Relaxed crystal structures

ThHg2Sn (P4/mmm), relaxed in r2SCAN:
{"group": "P4/mmm", "cell": {"a": 4.592, "c": 4.923}, "sites": [["Th", "1a", 0, 0, 0], ["Hg", "2e", 0, 0.5, 0.5], ["Sn", "1c", 0.5, 0.5, 0]]}

LuThSe2 (R-3m), relaxed in r2SCAN:
{"group": "R-3m", "cell": {"a": 3.901, "c": 22.065}, "sites": [["Lu", "3a", 0, 0, 0], ["Th", "3b", 0, 0, 0.5], ["Se", "6c", 0, 0, 0.2595]]}

ThHg2Sn (Fm-3m), relaxed in r2SCAN:
{"group": "Fm-3m", "cell": {"a": 7.419}, "sites": [["Th", "4a", 0, 0, 0], ["Hg", "8c", 0.25, 0.25, 0.25], ["Sn", "4b", 0.5, 0.5, 0.5]]}

ThHg2Sn (I4/mmm), relaxed in r2SCAN:
{"group": "I4/mmm", "cell": {"a": 4.627, "c": 9.655}, "sites": [["Th", "2a", 0, 0, 0], ["Hg", "4d", 0, 0.5, 0.25], ["Sn", "2b", 0, 0, 0.5]]}
